Relaxed surfaces of CsBa3RbIrTa3O13 (Cmcm)

Miller indices refer to the conventional cell with roughly a = 5.7 Å, b = 39.0 Å, c = 5.7 Å. A slab's termination, or an adsorbate's site, needn't be the most stable one. Unless it was free, the lattice is the bulk crystal's, which may come from another functional.

A (010) slab (6 Ba, 2 Cs, 2 Ir, 26 O, 2 Rb and 6 Ta atoms), relaxed in r2SCAN+rVV10:
44
Lattice="5.7145 0 0 0 5.7271 0 0 0 33.2579" pbc="T T F"
Cs 0 1.432 8.013
O 2.857 1.432 8.618
O 0 4.295 8.638
Ba 2.857 4.295 8.634
Ta 2.857 1.432 10.532
O 1.445 2.869 10.545
O 4.27 2.869 10.545
O 1.445 5.722 10.545
O 4.27 5.722 10.545
Ta 0 4.295 10.568
O 0 4.295 12.524
O 2.857 1.432 12.564
Ba 0 1.432 12.691
Rb 2.857 4.295 12.681
O 1.437 0.054 14.624
O 4.277 0.054 14.624
Ta 2.857 1.432 14.635
O 1.437 2.81 14.624
O 4.277 2.81 14.624
Ir 0 4.295 14.581
O 2.857 1.432 16.611
O 0 4.295 16.646
Ba 2.857 4.295 16.593
Ba 0 1.432 16.665
O 1.42 2.917 18.634
O 4.295 2.917 18.634
Ta 0 4.295 18.623
O 1.42 5.673 18.634
O 4.295 5.673 18.634
Ir 2.857 1.432 18.677
Rb 0 1.432 20.577
Ba 2.857 4.295 20.567
O 2.857 1.432 20.734
O 0 4.295 20.694
O 1.412 0.006 22.712
O 4.302 0.006 22.712
Ta 2.857 1.432 22.69
O 1.412 2.858 22.712
O 4.302 2.858 22.712
Ta 0 4.295 22.726
Ba 0 1.432 24.624
O 2.857 1.432 24.62
O 0 4.295 24.64
Cs 2.857 4.295 25.245

A (111) slab (18 Ba, 6 Cs, 6 Ir, 78 O, 6 Rb and 18 Ta atoms), relaxed in r2SCAN+rVV10:
132
Lattice="8.0904 0 0 2.0182 19.4311 0 0 0 28.442" pbc="T T F"
Ba 6.959 10.333 8.292
O 5.15 12.101 8.316
Rb 7.118 14.118 8.3
O 9.063 12.129 8.409
Ba 3.222 13.653 8.443
Cs 3.052 18.465 8.6
O 5.182 16.213 8.718
O 8.963 16.325 8.75
Ba 7.086 18.205 9.202
O 0.842 2.088 9.314
O 5.184 2.005 9.418
O 3.043 3.887 9.593
O 7.045 3.978 9.646
O 4.993 5.903 9.663
Ta 1.024 3.896 9.77
Ta 5.072 3.856 9.781
O 1.056 5.84 9.764
O 6.976 7.932 9.814
Ir 0.995 7.823 10.024
O 3.067 7.847 10.058
Ta 5.013 7.828 10.149
O 5.064 9.804 10.108
O 9.02 9.908 10.183
Ta 9.141 11.846 10.275
O 2.989 11.911 10.34
Ir 5.056 11.899 10.341
O 7.118 11.892 10.384
O 5.077 13.963 10.498
O 9.106 14.006 10.499
Ta 5.065 15.932 10.556
Ta 9.136 15.981 10.569
O 3.037 15.961 10.68
O 7.098 15.997 10.78
O 5.035 17.86 10.89
O 9.152 18.002 10.91
Cs 3.002 1.337 11.281
Ba 7.105 1.643 11.344
O 1.006 3.662 11.626
O 5.053 3.748 11.623
Rb 7.107 5.767 11.836
Ba 2.994 5.74 11.879
O 5.067 7.663 11.988
O 1.025 7.766 12.01
Ba 7.11 9.707 12.201
Ba 2.997 9.774 12.158
O 9.068 11.705 12.35
O 5.066 11.679 12.462
Ba 7.098 13.647 12.482
Rb 3.034 13.666 12.522
O 5.025 15.77 12.791
O 9.15 15.823 12.772
Ba 3.052 17.762 12.855
Cs 7.096 18.108 13.022
O 1.014 1.496 13.42
O 5.081 1.6 13.353
O 3.021 3.447 13.647
O 7.099 3.463 13.642
Ta 1.003 3.398 13.765
Ta 5.05 3.455 13.776
O 1.019 5.459 13.823
O 5.063 5.418 13.883
O 2.991 7.51 13.986
Ta 1.014 7.509 14.076
Ir 5.063 7.46 14.06
O 7.128 7.502 14.074
O 1.015 9.484 14.208
O 5.057 9.526 14.234
Ta 5.058 11.501 14.366
O 7.035 11.508 14.368
Ir 9.1 11.55 14.382
O 3.081 11.5 14.456
O 5.054 13.551 14.619
O 9.1 13.592 14.559
Ta 5.069 15.612 14.677
Ta 9.113 15.555 14.666
O 7.064 15.547 14.8
O 3.051 15.563 14.795
O 5.059 17.514 15.022
O 9.082 17.41 15.089
Cs 7.067 0.902 15.42
Ba 3.021 1.248 15.587
O 1.047 3.24 15.651
O 5.013 3.187 15.67
Rb 3.038 5.344 15.92
Ba 7.064 5.363 15.96
O 1.006 7.331 15.98
O 5.095 7.305 16.092
Ba 7.053 9.303 16.241
Ba 3.075 9.236 16.284
O 5.047 11.244 16.432
O 9.095 11.347 16.454
Rb 7.055 13.243 16.606
Ba 3.079 13.27 16.563
O 5.067 15.348 16.816
O 9.11 15.262 16.819
Ba 7.058 17.367 17.098
Cs 3.07 17.673 17.161
O 5.01 1.008 17.532
O 1.037 1.15 17.552
O 7.065 3.013 17.662
O 3.035 3.049 17.762
Ta 5.027 3.029 17.873
Ta 1.007 3.078 17.886
O 0.995 5.047 17.944
O 5.057 5.004 17.943
Ir 1.016 7.111 18.101
O 3.083 7.099 18.102
O 7.044 7.118 18.058
Ta 5.022 7.164 18.167
O 5.143 9.102 18.259
O 1.008 9.206 18.334
Ta 9.149 11.182 18.293
O 3.005 11.163 18.384
Ir 5.077 11.187 18.418
O 7.186 11.078 18.628
O 5.017 13.17 18.678
Ta 5.048 15.114 18.672
Ta 9.09 15.155 18.661
O 9.169 13.107 18.779
O 7.117 15.032 18.796
O 3.029 15.123 18.849
O 8.979 17.005 19.024
O 5.23 16.922 19.128
Ba 7.077 0.805 19.24
O 5.2 2.685 19.692
O 0.89 2.797 19.724
Cs 3.02 0.545 19.842
Ba 2.85 5.357 19.999
O 5.1 6.881 20.033
Rb 7.045 4.892 20.142
O 0.922 6.909 20.126
Ba 7.203 8.677 20.15

A (201) slab (30 Ba, 10 Cs, 10 Ir, 130 O, 10 Rb and 30 Ta atoms), relaxed in r2SCAN+rVV10:
220
Lattice="12.8005 0 0 -6.4002 19.3255 0 0 0 29.1953" pbc="T T F"
O 5.819 16.413 7.871
O 4.875 3.599 8.149
O 5.037 7.766 8.095
O -1.584 11.653 8.212
Rb 0.149 13.723 8.343
O -1.511 15.991 8.304
Cs 0.152 1.423 8.523
Ba 0.151 9.811 8.839
O 6.405 13.555 8.875
O 6.397 1.613 9.042
Ta 6.443 3.55 9.047
O 6.689 5.602 8.97
Ba 0.138 5.71 8.956
Ta 6.559 7.575 9.046
O 8.578 11.792 8.993
Ta 6.692 15.377 9.037
Ba -0.054 17.978 9.001
O 8.581 7.617 9.245
O 6.72 9.586 9.159
Ir 6.768 11.521 9.176
O 8.495 3.57 9.362
O 2.088 11.531 9.401
O 1.846 15.819 9.391
O -4.343 15.921 9.369
O 1.788 7.654 9.504
O 1.875 3.546 9.553
Cs 3.924 17.939 9.623
Rb 3.807 5.681 9.722
O 10.451 5.55 9.822
Ir -2.398 7.66 9.786
Ta -2.393 11.708 9.832
Ba 3.662 13.491 9.939
Ta -2.366 15.805 9.895
Ba 3.873 1.766 9.98
O 10.58 1.815 9.974
Ba 3.845 9.488 9.958
O -2.423 9.673 9.99
O -2.414 13.797 10.022
O -2.479 17.799 10.118
Ta 10.18 3.637 10.251
O 5.479 11.629 10.578
O -0.594 3.704 10.715
O -0.6 7.635 10.658
O -0.609 11.659 10.721
O 5.871 15.82 10.681
O 5.788 3.681 10.818
O 5.92 7.56 10.829
O -0.609 15.818 10.844
Ta 1.352 15.731 11.179
Ta 1.286 3.529 11.349
Ir 1.337 11.681 11.312
O 1.319 13.754 11.257
Cs 7.83 1.216 11.395
O 1.209 1.561 11.354
O 1.299 5.615 11.388
Ta 1.325 7.649 11.389
O 1.293 9.627 11.373
Rb 7.841 13.603 11.423
O 1.405 17.668 11.36
Ba 7.782 5.729 11.545
Ba 7.917 9.61 11.509
Ba -4.857 17.788 11.496
O -3.149 11.641 11.905
O 3.276 15.704 11.932
O 9.615 3.616 12.036
O 3.183 7.648 11.997
O 3.268 11.653 11.98
O -3.226 15.772 12.038
O 3.203 3.587 12.056
O 9.476 7.611 12.277
Ba -1.275 13.616 12.524
O 5.103 17.714 12.547
O 5.137 1.732 12.628
Ba -1.326 9.613 12.605
O 5.134 9.686 12.636
O 5.157 13.726 12.556
Ta 5.131 15.775 12.64
Ba 11.578 1.583 12.694
Ta 5.108 3.626 12.746
Rb -1.292 5.737 12.699
Ir 5.128 7.61 12.728
Ta 5.107 11.645 12.667
Cs -1.23 18.134 12.66
O 5.104 5.58 12.759
O 0.606 11.689 13.222
O 6.991 11.664 13.222
O 0.601 3.569 13.32
O 0.678 7.652 13.304
O 7.02 15.744 13.271
O 0.719 15.796 13.315
O 7.046 3.594 13.355
O 7.056 7.649 13.442
Ba 2.567 17.769 13.825
Ba 2.53 9.691 13.935
Ir -3.834 11.7 13.908
Rb 2.559 13.641 13.855
O -3.824 13.752 13.919
Ta -3.789 15.706 13.914
O -3.851 17.648 13.941
Cs 2.571 1.267 13.972
O 8.967 1.606 13.961
Ba 2.5 5.69 13.967
Ta 8.907 3.547 14.124
O 8.96 5.554 14.066
Ta 8.975 7.65 14.096
O 8.966 9.636 14.057
O -1.883 11.678 14.485
O 4.552 11.674 14.534
O 4.458 15.765 14.508
O 10.849 3.564 14.596
O -1.898 15.762 14.599
O 4.493 3.561 14.687
O -1.967 7.648 14.71
O 4.399 7.651 14.662
O -0.014 9.69 15.139
Ta -0.024 11.675 15.099
O -0.008 13.772 15.129
Ta 0.044 15.778 15.071
Ba 6.452 13.636 15.228
O -0.016 17.719 15.235
Cs 6.381 18.059 15.223
O 0.002 1.678 15.254
Ta -0.06 3.62 15.281
O -0.025 5.574 15.277
Rb 6.393 5.684 15.34
Ir -0.015 7.626 15.287
Ba 6.422 9.634 15.26
Ba 6.384 1.557 15.371
O 1.895 11.677 15.753
O 1.906 15.732 15.84
O 8.233 3.53 15.88
O 1.932 3.581 15.924
O 8.273 11.674 15.891
O -4.45 15.757 15.876
O 8.345 7.636 15.974
O 1.96 7.662 15.973
O 3.847 13.745 16.436
Ta 3.843 15.7 16.449
Cs 10.182 1.192 16.535
Ta 3.844 7.681 16.529
Ir 3.823 11.716 16.468
Rb -2.557 13.588 16.496
Ba -2.626 17.742 16.501
O 3.848 1.612 16.648
Ta 3.82 3.55 16.555
O 3.795 5.6 16.639
O 3.817 9.639 16.559
Ba -2.523 9.713 16.591
O 3.815 17.594 16.567
Ba 10.226 5.709 16.671
O -0.525 11.715 16.918
O 5.748 15.739 17.139
O -0.623 3.553 17.157
O 5.684 7.673 17.215
O 5.768 11.677 17.198
O -0.664 15.709 17.159
O 5.675 3.622 17.264
O -0.7 7.685 17.29
Ba 1.008 1.538 17.699
Ba 1.035 9.715 17.686
Ba 1.169 13.597 17.651
O 7.546 1.658 17.835
Rb 1.11 5.723 17.773
O 7.659 9.699 17.823
Ta 7.627 11.676 17.806
O 7.652 13.711 17.807
Ta -5.135 15.797 17.846
O -5.058 17.765 17.842
Cs 1.122 18.11 17.8
O 7.632 5.572 17.938
Ir 7.614 7.645 17.883
Ta 7.6 3.594 18.017
O 9.561 3.507 18.351
O 3.031 11.765 18.367
O 3.164 15.645 18.377
O 3.08 3.505 18.515
O 9.56 7.667 18.474
O -3.249 11.69 18.537
O -3.255 15.622 18.481
O 3.472 7.697 18.617
Ta -1.229 15.689 18.945
O 11.43 1.526 19.078
O -1.435 5.528 19.173
O -1.426 9.653 19.206
Ba 5.107 9.838 19.237
O -1.628 17.51 19.222
Ba 5.078 17.56 19.215
Ta 11.317 3.521 19.3
Ba 5.289 5.834 19.256
Ta -1.457 7.618 19.363
Ir -1.451 11.666 19.41
O -1.5 13.776 19.373
Rb 5.144 13.644 19.473
Cs 5.028 1.387 19.573
O 7.076 15.78 19.643
O 7.164 11.672 19.691
O 0.494 3.404 19.826
O 7.105 3.506 19.804
O 6.863 7.795 19.795
O 0.457 15.755 19.834
Ir 2.184 7.804 20.02
O 2.231 9.739 20.037
O 0.371 11.708 19.951
Ta 2.392 11.751 20.15
Ta 2.508 15.776 20.149
Ba 9.005 1.348 20.195
Ta 2.259 3.949 20.158
O 0.374 7.533 20.202
Ba -3.987 13.615 20.24
O 2.262 13.724 20.225
O 2.554 17.713 20.154
O 2.547 5.771 20.321
Ba 8.801 9.515 20.356
Cs -4.001 17.902 20.672
O 10.463 3.335 20.891
Rb 8.803 5.603 20.852
O -2.266 7.672 20.983
O 4.077 15.726 21.046
O 3.915 11.56 21.101
O 3.132 2.913 21.325

A (131) slab (18 Ba, 6 Cs, 6 Ir, 78 O, 6 Rb and 18 Ta atoms), relaxed in r2SCAN+rVV10:
132
Lattice="8.0904 0 0 -2.0359 20.2557 0 0 0 27.9441" pbc="T T F"
Cs 0.977 0.024 8.185
O 4.978 11.78 8.154
O 0.924 5.027 8.299
O 5.17 5.057 8.324
Ba 5.066 0.101 8.559
Rb 3.022 6.956 8.603
O 0.841 15.705 8.602
O -1.061 13.521 8.941
Ba 7.178 6.913 8.959
Ta 5.087 13.402 8.954
O 3.073 13.684 8.996
O 5.131 15.555 8.956
Ir 1.024 13.802 9.111
O 1.159 18.933 9.363
O 0.926 8.877 9.55
O 5.204 2.359 9.633
O 5.124 8.738 9.558
O 4.829 19.019 9.557
O 0.877 2.457 9.737
Ta 5.069 4.315 9.946
Ba 3.059 10.656 9.927
O 2.998 17.006 9.949
Ta 1.033 17.098 9.855
Ta 5.069 17.119 9.948
Ta 1.048 4.354 9.958
Ba -1.053 10.734 9.967
O -1.05 17.409 10.014
O 3.062 4.287 10.221
O 7.065 4.359 10.314
O 1.022 12.507 10.573
O 5.01 12.816 10.734
O 1.041 6.216 10.807
O 5.033 6.225 10.849
Cs 2.993 1.515 11.342
Ba 7.126 1.972 11.427
Ir 1.005 8.194 11.419
O 3.063 8.227 11.418
Ta 5.048 8.183 11.369
O 7.04 8.206 11.434
Rb -1.039 14.619 11.383
Ba 3.058 14.565 11.445
O 0.961 16.696 11.738
O 5.057 16.667 11.776
O 5.055 10.139 11.969
O 0.99 10.16 12.027
O 5.051 3.592 12.197
O 1.027 3.64 12.293
Cs 3.052 18.789 12.468
Ta 0.99 12.007 12.63
O 2.979 12.05 12.576
O -0.976 12.072 12.613
Ba -1.026 18.44 12.622
Ba 3.029 5.723 12.673
Ir 5.057 12.099 12.659
Rb 7.086 5.717 12.754
O 1.021 14.09 13.129
O 5.06 14.097 13.285
O 4.997 7.637 13.369
O 1.058 7.545 13.457
O 1.058 1.135 13.645
O 4.98 1.198 13.682
O -1.003 16.013 13.763
O 3.023 16.045 13.806
Ta 1.002 15.977 13.896
Ta 1.016 3.067 14.048
Ta 5.051 3.106 13.988
Ba 7.022 9.483 13.967
Ba 3.087 9.561 13.978
Ta 5.057 15.938 13.956
O 7.085 2.999 14.138
O 3.021 3.031 14.181
O 5.128 17.846 14.262
O 0.96 17.909 14.299
O 0.96 11.499 14.487
O 5.112 11.407 14.575
O 5.049 4.947 14.659
O 0.998 4.954 14.815
Rb 3.023 13.327 15.19
Ba 3.044 0.604 15.322
Ir 5.052 6.945 15.285
Ta 1.028 7.037 15.315
O 2.994 6.972 15.331
Ba -1.011 13.321 15.271
O 7.13 6.994 15.368
Cs 7.057 0.255 15.476
O 0.991 15.404 15.651
O 5.058 15.452 15.747
O 1.028 8.884 15.917
O 5.054 8.905 15.975
O 1.057 2.348 16.206
O 5.051 2.377 16.168
Ba 7.05 4.479 16.499
O -1.045 10.817 16.526
O 3.069 10.838 16.51
Ir 1.013 10.85 16.525
Ba 2.982 17.072 16.517
Rb 3.057 4.425 16.561
Ta 5.061 10.861 16.575
Cs -0.974 17.529 16.602
O 0.977 12.828 17.137
O 5.075 12.819 17.095
O 5.098 6.228 17.21
O 0.996 6.537 17.371
O 3.044 14.684 17.63
O -1.044 14.757 17.723
O 3.068 1.635 17.93
Ta 5.039 1.925 17.996
O 7.11 2.038 17.995
Ba 3.071 8.309 17.977
Ba 7.049 8.388 18.017
Ta 0.97 14.69 17.986
Ta 5.039 14.729 17.998
Ta 0.985 1.946 18.089
O 1.141 16.587 18.207
O 4.905 16.685 18.311
O 5.279 0.025 18.387
O 1.093 10.167 18.394
O 4.984 10.306 18.386
O 0.859 0.111 18.581
Ir 0.994 5.242 18.833
O 7.036 5.36 18.948
O 4.977 3.489 18.988
O 3.08 5.523 19.004
Ta 5.022 5.642 18.99
Ba 2.931 12.131 18.985
O 1.178 3.339 19.342
Rb -1.004 12.088 19.341
Ba 5.042 18.943 19.385
O 1.094 14.017 19.645
O 4.939 13.987 19.62
O 5.131 7.264 19.791
Cs 1.041 19.02 19.759

A (111) slab (18 Ba, 6 Cs, 6 Ir, 78 O, 6 Rb and 18 Ta atoms), relaxed in r2SCAN+rVV10 with the first 48 atoms held:
132
Lattice="8.0904 0 0 2.0182 19.4311 0 0 0 28.4447" pbc="T T F"
O 7.126 7.506 12.033
O 1.014 9.481 12.208
O 5.059 9.529 12.213
Ta 5.059 11.491 12.419
O 7.037 11.504 12.388
Ir 9.104 11.538 12.424
O 3.081 11.498 12.451
O 5.059 13.561 12.635
O 9.104 13.573 12.637
Ta 9.104 15.518 12.84
O 3.048 15.555 12.829
Ta 5.059 15.574 12.846
O 7.07 15.552 12.858
O 9.104 17.419 13.039
O 5.059 17.517 13.049
Cs 7.086 0.901 13.344
Ba 3.041 1.258 13.381
O 1.032 3.247 13.578
O 5.049 3.245 13.601
Rb 3.041 5.36 13.811
Ba 7.086 5.376 13.812
O 0.986 7.303 13.969
O 5.095 7.294 14.058
Ba 3.041 9.258 14.219
Ba 7.086 9.331 14.226
O 5.032 11.295 14.387
O 9.14 11.286 14.476
Ba 3.041 13.213 14.632
Rb 7.086 13.229 14.634
O 5.078 15.344 14.844
O 9.094 15.342 14.867
Ba 7.086 17.331 15.063
Cs 3.041 17.688 15.101
O 5.068 1.072 15.395
O 1.022 1.17 15.406
O 3.057 3.037 15.587
Ta 5.068 3.015 15.599
O 7.078 3.034 15.615
Ta 1.022 3.071 15.605
O 1.022 5.016 15.808
O 5.068 5.028 15.809
Ir 1.022 7.051 16.021
Ta 5.068 7.098 16.026
O 7.046 7.091 15.994
O 3.09 7.085 16.056
O 1.022 9.107 16.236
O 5.068 9.06 16.232
O 3 11.083 16.411
O 4.738 14.301 7.622
O 8.967 10.498 7.899
O 9.007 14.122 8.15
O 3.054 12.247 8.5
Ta 9.267 12.166 8.518
O 6.962 12.347 8.516
Ir 5.142 12.727 8.588
O 4.874 17.644 8.704
O 9.143 17.775 8.833
Ta 5.063 15.838 8.878
O 6.997 15.797 8.881
Ta 9.121 15.916 8.933
Cs 3.046 1.565 8.95
O 2.949 15.816 9.035
Ba 7.059 1.795 9.488
O 0.902 3.577 9.591
O 5.158 3.643 9.583
Rb 7.06 5.844 9.568
Ba 3.167 5.89 9.851
O 4.967 7.826 9.937
O 1.07 7.713 10.044
Ba 7.087 9.641 10.013
Ba 3.063 9.707 10.109
O 5.06 11.654 10.357
O 9.054 11.812 10.362
Rb 3.022 13.677 10.776
Ba 7.107 13.66 10.789
O 5.028 15.713 10.815
O 9.03 15.704 10.81
Ba 3.056 17.814 10.922
Cs 7.035 18.118 10.89
O 1.057 1.431 11.291
O 5.038 1.555 11.309
Ta 1.036 3.447 11.474
O 3.033 3.474 11.543
Ta 5.067 3.5 11.485
O 7.1 3.418 11.603
O 1.023 5.449 11.729
O 5.072 5.454 11.73
Ta 1.001 7.522 11.953
O 2.997 7.521 11.951
Ir 5.059 7.499 11.969
Ir 5.067 11.09 16.476
O 7.129 11.068 16.494
Ta 9.125 11.067 16.492
O 5.055 13.135 16.714
O 9.103 13.14 16.716
O 3.027 15.171 16.842
O 7.093 15.115 16.901
Ta 5.06 15.089 16.96
Ta 9.091 15.142 16.97
O 5.088 17.033 17.136
O 9.069 17.158 17.154
Ba 7.07 0.775 17.523
Cs 3.091 0.471 17.554
O 1.097 2.885 17.635
O 5.099 2.876 17.63
Ba 3.019 4.929 17.655
Rb 7.105 4.912 17.668
O 1.072 6.777 18.082
O 5.066 6.935 18.088
Ba 7.064 8.882 18.336
Ba 3.039 8.948 18.432
O 9.056 10.876 18.401
O 5.16 10.762 18.508
Ba 6.96 12.699 18.594
Rb 3.066 12.745 18.877
O 4.968 14.946 18.862
O 9.224 15.012 18.854
Ba 3.067 16.794 18.957
O 7.178 2.773 19.41
Ta 1.006 2.673 19.512
Cs 7.08 17.024 19.495
O 0.983 0.814 19.612
O 3.13 2.792 19.564
Ta 5.063 2.751 19.567
O 5.253 0.945 19.741
Ir 4.984 5.862 19.856
O 3.164 6.241 19.929
O 7.072 6.342 19.944
Ta 0.86 6.423 19.926
O 1.119 4.467 20.295
O 1.16 8.091 20.545
O 5.388 4.288 20.822

A (221) slab (30 Ba, 10 Cs, 10 Ir, 130 O, 10 Rb and 30 Ta atoms), relaxed in r2SCAN+rVV10 with the first 80 atoms held:
220
Lattice="12.8005 0 0 1.2756 19.4939 0 0 0 28.9112" pbc="T T F"
O 3.252 11.567 12.2
O 9.644 11.565 12.184
Ta 5.119 15.712 12.312
O 1.281 5.452 12.38
Ba 7.681 5.589 12.362
Ta 1.281 3.446 12.645
Ba 11.519 13.569 12.596
O 5.119 13.706 12.578
O 3.148 7.592 12.758
O 9.556 7.594 12.774
O 1.281 1.51 12.902
Ta 5.119 11.643 12.851
O 7.031 15.774 12.931
Cs 7.681 1.129 12.952
O 13.448 15.778 12.964
Ba 11.519 9.627 13.117
O 5.119 9.687 13.109
O 3.193 3.548 13.259
O 9.61 3.552 13.292
O 8.957 17.719 13.336
Ba 2.557 17.842 13.32
Ir 5.119 7.637 13.381
O 6.986 11.739 13.499
O 13.394 11.741 13.515
O 5.119 5.608 13.649
Rb 11.519 5.741 13.631
Ta 8.957 15.825 13.587
O 8.957 13.886 13.843
Ta 5.119 3.669 13.905
Rb 2.557 13.752 13.861
O 0.682 7.753 13.977
O 7.09 7.755 13.994
Ir 8.957 11.857 14.112
Ba 11.519 1.652 14.172
O 5.119 1.775 14.156
O 4.466 15.942 14.2
O 10.883 15.946 14.233
O 8.957 9.807 14.383
Ba 2.557 9.867 14.375
O 0.628 3.716 14.528
Cs 6.395 18.364 14.54
O 7.045 3.72 14.561
Ta 8.957 7.851 14.642
O 12.795 17.984 14.591
O 4.52 11.9 14.718
O 10.928 11.902 14.735
Ta 12.795 16.048 14.847
O 8.957 5.788 14.915
Ba 2.557 5.925 14.897
Ba 6.395 13.905 15.13
O 12.795 14.041 15.112
Ta 8.957 3.782 15.18
O 4.432 7.929 15.309
O 10.824 7.927 15.292
O 8.957 1.845 15.436
Ta 12.795 11.978 15.385
Cs 2.557 1.465 15.487
O 1.907 16.109 15.466
O 8.323 16.113 15.499
O 12.795 10.022 15.644
Ba 6.395 9.962 15.652
O 4.486 3.888 15.827
O 10.869 3.883 15.794
Ir 12.795 7.972 15.915
O 3.832 18.054 15.871
Ba 10.233 18.177 15.855
O 1.861 12.074 16.033
O 8.269 12.076 16.049
Ta 3.832 16.16 16.121
O 12.795 5.943 16.184
Rb 6.395 6.077 16.166
Ta 12.795 4.005 16.44
Rb 10.233 14.088 16.396
O 3.832 14.221 16.378
O 1.966 8.091 16.528
O 8.358 8.088 16.512
Ir 3.832 12.193 16.646
Ba 6.395 1.987 16.707
O 12.795 2.11 16.691
O 12.142 16.277 16.735
O 5.866 15.835 7.503
O 1.012 2.751 8.107
O 7.347 2.932 8.333
O 2.542 4.854 8.281
Rb 9.121 5.221 8.255
Ba 13.172 16.879 8.342
O 5.005 11.032 8.405
O 11.094 10.964 8.497
Rb 12.999 12.869 8.548
O 6.681 13.062 8.478
O 10.8 16.475 8.496
O 4.751 7.286 8.654
Ir 6.764 10.99 8.661
Ta 6.707 14.882 8.746
Ir 3.053 6.541 8.764
Ta 2.584 2.826 9.002
O 11.17 6.969 9.017
Cs 4.031 17.561 9
Ba 8.895 1.252 9.093
O 6.679 9.048 9.128
Ba 12.738 9.038 9.161
O 1.887 15.149 9.19
O 8.384 15.627 9.225
O 2.852 1.013 9.334
O 4.57 3.156 9.379
O 10.709 3.042 9.475
O 8.42 11.166 9.538
Ba 12.661 5.05 9.592
Ta 6.521 7.235 9.709
O 1.988 11.147 9.689
O 6.49 5.253 9.761
O 10.293 13.408 9.779
Ta 10.322 15.258 9.847
Ta 6.417 3.16 9.907
Ba 3.778 12.986 9.878
Cs 12.727 0.887 10.111
O 1.887 7.274 10.064
Ta 10.351 11.183 10.136
O 8.37 7.192 10.192
O 6.476 1.205 10.304
O 5.764 15.35 10.349
Ba 3.876 9.473 10.439
O 12.171 15.35 10.453
O 10.348 9.323 10.598
O 1.289 17.348 10.665
O 1.978 3.255 10.751
O 8.293 3.267 10.842
Ir 10.328 7.277 10.814
O 12.125 11.444 10.967
Ta 1.387 15.403 11.03
Ba 7.66 17.654 10.968
O 10.286 5.276 11.096
O 5.664 11.449 11.077
Rb 3.945 5.314 11.249
Ta 10.207 3.33 11.287
Rb 7.721 13.294 11.333
O 1.327 13.498 11.323
O 12.271 7.383 11.441
O 5.794 7.493 11.402
O 10.255 1.407 11.628
Ir 1.294 11.478 11.56
O 9.622 15.725 11.592
Ba 4.013 1.308 11.657
O 3.244 15.639 11.708
O 1.291 9.42 11.785
Ba 7.763 9.612 11.819
O 5.218 17.619 11.896
O 5.74 3.408 12.019
O 12.218 3.381 11.991
Cs 11.584 18.005 11.976
Ta 1.275 7.502 12.134
O 5.715 16.3 16.778
O 3.816 10.156 16.943
Ba 10.167 10.299 16.875
O 8.323 4.049 17.136
O 7.711 18.4 17.144
Cs 13.926 18.714 17.05
O 1.872 4.034 17.153
Ta 3.827 8.212 17.205
O 12.222 12.185 17.246
O 5.763 12.241 17.331
Ba 10.147 6.382 17.36
O 3.812 6.126 17.508
Ta 7.715 16.454 17.469
Ba 1.055 14.378 17.608
O 7.614 14.357 17.7
Ta 3.787 4.134 17.82
O 12.102 8.235 17.832
O 5.714 8.256 17.791
Ta 7.625 12.377 17.949
O 3.966 2.168 18.048
O 9.556 16.347 17.958
O 3.157 16.486 18.018
Ba 1.262 10.32 18.233
O 7.666 10.334 18.166
Cs 10.187 1.675 18.291
O 11.227 18.405 18.292
O 12.046 4.269 18.362
Ba 5.208 18.446 18.433
O 5.743 4.363 18.486
Ir 7.634 8.311 18.527
O 9.502 12.432 18.587
O 3.092 12.505 18.596
Ta 7.665 4.316 18.864
O 7.656 6.249 18.916
Ta 11.49 16.605 18.891
O 3.343 8.454 19.048
O 11.516 14.579 18.983
Rb 1.413 6.47 19.069
Ba 1.251 2.249 19.237
O 7.092 16.683 19.223
O 9.569 8.363 19.257
Ir 11.439 12.52 19.281
Rb 5.221 14.627 19.337
O 7.406 2.535 19.41
O 13.373 16.802 19.421
O 2.627 18.905 19.446
O 11.273 10.463 19.509
Ba 5.037 10.665 19.529
O 3.14 4.252 19.583
Ta 11.547 8.582 19.594
Ta 2.555 17.012 19.728
O 7.107 12.483 19.821
O 9.46 4.288 19.855
Ba 5.187 6.853 19.949
Ta 11.299 4.664 20.031
O 13.373 12.485 19.993
Ba 9.06 14.649 20.094
Cs 8.935 18.876 20.111
O 11.478 6.5 20.169
Ta 2.335 13.035 20.241
O 6.795 8.771 20.334
O 2.416 14.91 20.254
O 13.126 8.677 20.455
O 10.589 16.721 20.483
Ba 8.711 10.525 20.575
O 4.143 17.029 20.61
Cs 4.947 2.436 20.846
O 12.311 3.564 21.043
O 3.395 12.093 21.358
